Relaxed structures from a DFT study of a free-standing (011) film of 8 cation layers cut from polar orthorhombic (Pca21) ZrO2; polar axis c, with 4 H2O taken up on each face and 1 × (H⁺ taken off on the positive face and H⁺ added on the negative face) per 38 Å² cell

They can include metastable forms, forms that only their symmetry keeps from distorting, and reference structures, such as a clean host or a free molecule. Many lattices were held, and may come from another functional. Learned potentials proposed many of the starting structures, and made any amorphous part.

A film (16 H, 40 O and 16 Zr atoms), relaxed in r2SCAN+rVV10:
72
Lattice="5.2732 0 0 0 7.1749 0 0 0 31.8" pbc="T T F"
H 1.313 4.011 7.016
H 4.114 3.581 7.05
O 2.192 4.399 7.203
H 1.995 5.357 7.281
O 4.928 3.808 7.518
H 4.586 5.439 7.615
H 2.153 0.629 7.929
O 4.389 6.386 7.86
H 3.4 6.491 7.991
O 1.865 6.916 8.188
H 2.779 4.297 8.848
O 4.059 1.599 9.276
Zr 0.233 0.127 9.5
O 1.352 1.948 9.526
Zr 5.219 3.392 9.517
O 3.241 4.291 9.722
O 0.717 5.207 10.066
Zr 2.841 1.717 11.016
O 3.976 6.931 11.026
O 1.351 0.15 11.347
Zr 2.417 5.41 11.326
O 4.59 2.804 11.476
O 1.914 3.365 11.925
O 3.872 5.171 12.877
Zr 5.059 7.082 12.925
Zr 0.18 3.589 13.126
O 1.238 5.49 13.147
O 3.296 1.031 13.15
O 0.661 1.553 13.759
O 4.04 3.373 14.692
Zr 2.81 5.247 14.746
Zr 2.476 1.768 14.851
O 1.413 3.66 14.962
O 4.585 6.432 14.951
O 1.963 6.935 15.504
O 3.865 1.578 16.472
Zr 5.113 3.432 16.559
Zr 0.165 7.165 16.639
O 1.236 1.849 16.752
O 3.337 4.628 16.766
O 0.693 5.146 17.267
O 4.035 6.945 18.233
Zr 2.803 1.65 18.342
Zr 2.455 5.347 18.433
O 1.396 0.046 18.534
O 4.597 2.805 18.581
O 1.958 3.35 19.074
O 3.928 5.162 20.024
Zr 5.112 7.031 20.063
Zr 0.158 3.513 20.325
O 3.325 0.972 20.357
O 1.243 5.418 20.351
O 0.708 1.508 20.86
O 3.928 3.253 21.726
Zr 2.851 5.058 21.784
Zr 2.439 1.759 22.051
O 1.451 3.61 22.143
O 4.615 6.388 22.184
O 2.016 6.806 22.642
H 1.047 6.666 22.694
H 4.363 7.082 22.818
H 0.77 4.189 23.591
O 3.664 1.556 23.777
H 5.267 1.591 23.892
O 0.983 1.68 24.032
H 3.382 3.581 24.105
O 3.301 4.557 24.068
H 4.223 4.822 24.319
H 3.209 1.024 24.44
H 1.025 2.529 24.501
O 0.571 4.449 24.528
H 1.349 4.96 24.784

A film (16 H, 40 O and 16 Zr atoms), relaxed in r2SCAN+rVV10:
72
Lattice="5.2732 0 0 0 7.1749 0 0 0 31.7" pbc="T T F"
H 1.532 3.485 7.044
H 4.433 3.578 6.979
O 2.486 3.342 7.23
H 1.35 6.044 7.416
O 5.151 3.935 7.521
H 4.384 5.524 7.608
H 2.525 2.468 7.652
O 4.175 6.457 7.853
H 3.168 6.614 7.887
O 1.628 6.79 7.961
H 2.85 4.172 8.784
O 4.053 1.657 9.205
Zr 0.201 0.132 9.397
O 1.362 1.9 9.445
Zr 5.265 3.391 9.524
O 3.264 4.299 9.667
O 0.689 5.219 10.061
O 3.955 6.947 10.944
Zr 2.836 1.712 10.954
O 1.338 0.157 11.271
Zr 2.41 5.424 11.258
O 4.583 2.773 11.452
O 1.885 3.367 11.825
O 3.876 5.173 12.803
Zr 5.06 7.092 12.849
O 3.284 1.014 13.093
Zr 0.18 3.602 13.074
O 1.247 5.501 13.087
O 0.658 1.553 13.703
O 4.036 3.376 14.627
Zr 2.814 5.256 14.68
Zr 2.475 1.767 14.79
O 1.413 3.665 14.895
O 4.59 6.43 14.883
O 1.967 6.936 15.453
O 3.865 1.58 16.408
Zr 5.11 3.434 16.497
Zr 0.164 7.167 16.573
O 1.235 1.853 16.687
O 3.336 4.63 16.7
O 0.69 5.147 17.205
O 4.033 6.948 18.167
Zr 2.801 1.652 18.276
Zr 2.454 5.351 18.367
O 1.394 0.049 18.468
O 4.595 2.808 18.515
O 1.957 3.353 19.008
O 3.926 5.166 19.959
Zr 5.11 7.034 19.997
O 3.323 0.974 20.29
Zr 0.157 3.517 20.258
O 1.242 5.421 20.285
O 0.706 1.512 20.794
O 3.926 3.256 21.658
Zr 2.85 5.061 21.719
Zr 2.436 1.762 21.984
O 1.449 3.613 22.076
O 4.615 6.392 22.119
H 1.047 6.67 22.63
O 2.015 6.81 22.577
H 4.362 7.086 22.753
H 0.77 4.192 23.527
O 3.66 1.564 23.712
H 5.264 1.596 23.824
O 0.98 1.682 23.963
H 3.383 3.581 24.037
O 3.302 4.558 24
H 4.223 4.825 24.253
H 3.207 1.031 24.376
H 1.024 2.531 24.435
O 0.571 4.452 24.464
H 1.35 4.962 24.721

A film (16 H, 40 O and 16 Zr atoms), relaxed in r2SCAN+rVV10:
72
Lattice="5.2732 0 0 0 7.1749 0 0 0 31.7" pbc="T T F"
H 4.124 3.584 7.012
H 1.322 4.018 6.978
O 2.202 4.407 7.164
H 2.004 5.365 7.242
O 4.937 3.812 7.481
H 4.595 5.444 7.578
O 4.397 6.391 7.823
H 2.164 0.636 7.9
H 3.408 6.496 7.953
O 1.874 6.923 8.152
H 2.787 4.305 8.812
O 4.066 1.604 9.241
Zr 0.24 0.131 9.464
O 1.36 1.953 9.491
Zr 5.227 3.396 9.48
O 3.249 4.297 9.686
O 0.724 5.211 10.029
Zr 2.849 1.722 10.981
O 3.982 6.936 10.992
O 1.358 0.155 11.312
Zr 2.423 5.414 11.291
O 4.597 2.809 11.44
O 1.92 3.37 11.89
O 3.876 5.177 12.844
Zr 5.064 7.087 12.891
O 3.3 1.037 13.116
Zr 0.184 3.593 13.093
O 1.242 5.494 13.113
O 0.666 1.558 13.724
O 4.044 3.378 14.66
Zr 2.813 5.252 14.712
Zr 2.479 1.77 14.819
O 1.416 3.664 14.929
O 4.585 6.442 14.919
O 1.963 6.94 15.472
O 3.865 1.585 16.443
Zr 5.114 3.435 16.527
Zr 0.165 7.17 16.609
O 1.236 1.853 16.72
O 3.338 4.631 16.732
O 0.689 5.154 17.23
O 4.034 6.957 18.21
Zr 2.803 1.658 18.315
Zr 2.452 5.348 18.396
O 1.402 0.051 18.51
O 4.6 2.806 18.554
O 1.951 3.354 19.044
O 3.916 5.149 19.974
Zr 5.111 7.039 20.035
O 3.346 1.021 20.343
Zr 0.151 3.501 20.308
O 1.231 5.409 20.309
O 0.728 1.512 20.845
Zr 2.83 5.07 21.73
O 3.947 3.307 21.785
Zr 2.478 1.776 22.058
O 1.45 3.604 22.116
O 4.607 6.372 22.102
H 0.981 6.666 22.548
O 1.952 6.824 22.572
H 4.368 7.087 22.746
H 0.573 4.072 23.474
O 3.874 1.25 23.621
H 0.194 1.465 23.89
O 1.158 1.683 24.076
O 3.113 5.008 24.094
H 3.047 5.968 24.196
H 4.054 4.754 24.32
H 3.375 1.023 24.412
O 0.325 4.273 24.42
H 1.057 2.57 24.467
H 1.06 4.82 24.722
